Relaxed surfaces of AcAu3Ge (I4mm)

Miller indices refer to the conventional cell with roughly a = 4.7 Å, c = 10.3 Å. A slab's termination, or an adsorbate's site, needn't be the most stable one. Unless it was free, the lattice is the bulk crystal's, which may come from another functional.

A (112) slab (3 Ac, 9 Au and 3 Ge atoms), relaxed in RPBE with the first 6 atoms held:
15
Lattice="6.193 0 0 0 6.7713 0 0 0 22.846" pbc="T T F"
Ge 1.668 0 6.372
Au 3.241 1.699 7.488
Au 3.241 5.073 7.488
Ac 0.458 3.386 7.716
Au 5.771 0 7.906
Ge 3.753 3.386 9.485
Ac 2.374 0 10.368
Au 5.428 1.479 10.371
Au 5.428 5.292 10.371
Au 1.456 3.386 10.705
Ge 6.009 0 12.652
Ac 4.676 3.386 12.815
Au 1.619 1.954 13.201
Au 1.619 4.817 13.201
Au 3.621 0 13.437

A (112) slab with H added as an adsorbate (3 Ac, 9 Au, 3 Ge and 1 H atoms), relaxed in RPBE with the first 6 atoms held:
16
Lattice="6.193 0 0 0 6.7713 0 0 0 22.846" pbc="T T F"
Ge 1.668 0 6.372
Au 3.241 1.699 7.488
Au 3.241 5.073 7.488
Ac 0.458 3.386 7.716
Au 5.771 0 7.906
Ge 3.753 3.386 9.485
Ac 2.374 0 10.344
Au 5.448 1.466 10.358
Au 5.448 5.306 10.358
Au 1.457 3.386 10.737
Ge 6.054 0 12.687
Ac 4.638 3.386 12.773
Au 1.537 1.884 13.317
Au 1.537 4.887 13.317
Au 3.644 0 13.407
H 2.249 3.386 14.1

A (112) slab with H added as an adsorbate (3 Ac, 9 Au, 3 Ge and 1 H atoms), relaxed in RPBE with the first 9 atoms held:
16
Lattice="6.193 0 0 0 6.7713 0 0 0 22.846" pbc="T T F"
Au 3.727 0 6.974
Au 1.682 1.92 7.066
Au 1.682 4.851 7.066
Ac 4.724 3.386 7.462
Ge 6.068 0 7.898
Au 1.646 3.386 9.485
Au 5.569 1.693 10.025
Au 5.569 5.079 10.025
Ac 2.533 0 10.064
Ge 3.785 3.386 10.824
Au 5.705 0 12.411
Ac 0.439 3.386 12.619
Au 3.36 1.858 12.932
Au 3.36 4.914 12.932
Ge 1.805 0 13.677
H 1.593 0 15.239

A (112) slab with H added as an adsorbate (3 Ac, 9 Au, 3 Ge and 1 H atoms), relaxed in RPBE with the first 9 atoms held:
16
Lattice="6.193 0 0 0 6.7713 0 0 0 22.846" pbc="T T F"
Au 3.727 0 6.974
Au 1.682 1.92 7.066
Au 1.682 4.851 7.066
Ac 4.724 3.386 7.462
Ge 6.068 0 7.898
Au 1.646 3.386 9.485
Au 5.569 1.693 10.025
Au 5.569 5.079 10.025
Ac 2.533 0 10.064
Ge 3.767 3.46 10.942
Au 5.899 0.005 12.369
Ac 0.62 3.403 12.686
Au 3.409 1.568 12.755
Au 3.593 4.919 13.226
Ge 1.829 6.636 13.81
H 4.894 4.229 14.139

A (112) slab with OH added as an adsorbate (3 Ac, 9 Au, 3 Ge, 1 H and 1 O atoms), relaxed in RPBE with the first 9 atoms held:
17
Lattice="6.193 0 0 0 6.7713 0 0 0 22.846" pbc="T T F"
Au 3.727 0 6.974
Au 1.682 1.92 7.066
Au 1.682 4.851 7.066
Ac 4.724 3.386 7.462
Ge 6.068 0 7.898
Au 1.646 3.386 9.485
Au 5.569 1.693 10.025
Au 5.569 5.079 10.025
Ac 2.533 0 10.064
Ge 3.771 3.386 10.964
Au 6.124 0.001 12.387
Au 3.547 1.493 12.742
Au 3.547 5.279 12.743
Ac 0.635 3.386 12.997
Ge 1.89 0 14.037
O 6.184 3.385 15.084
H 5.904 3.382 16.008

A (112) slab with OH added as an adsorbate (3 Ac, 9 Au, 3 Ge, 1 H and 1 O atoms), relaxed in RPBE with the first 6 atoms held:
17
Lattice="6.193 0 0 0 6.7713 0 0 0 22.846" pbc="T T F"
Ge 1.668 0 6.372
Au 3.241 1.699 7.488
Au 3.241 5.073 7.488
Ac 0.458 3.386 7.716
Au 5.771 0 7.906
Ge 3.753 3.386 9.485
Ac 2.343 -0.001 10.292
Au 5.386 1.53 10.428
Au 5.387 5.241 10.427
Au 1.47 3.386 10.637
Ge 5.945 6.769 12.585
Au 1.537 1.936 13.066
Au 1.538 4.831 13.068
Au 3.554 6.77 13.348
Ac 4.645 3.385 13.436
O 4.851 3.384 15.607
H 4.984 3.381 16.563

A (112) slab (3 Ac, 9 Au and 3 Ge atoms), relaxed in RPBE with the first 9 atoms held:
15
Lattice="6.193 0 0 0 6.7713 0 0 0 22.846" pbc="T T F"
Au 3.727 0 6.974
Au 1.682 1.92 7.066
Au 1.682 4.851 7.066
Ac 4.724 3.386 7.462
Ge 6.068 0 7.898
Au 1.646 3.386 9.485
Au 5.569 1.693 10.025
Au 5.569 5.079 10.025
Ac 2.533 0 10.064
Ge 3.761 3.386 10.958
Au 5.835 0 12.447
Ac 0.553 3.386 12.611
Au 3.296 1.605 12.872
Au 3.296 5.166 12.872
Ge 1.661 0 14.048
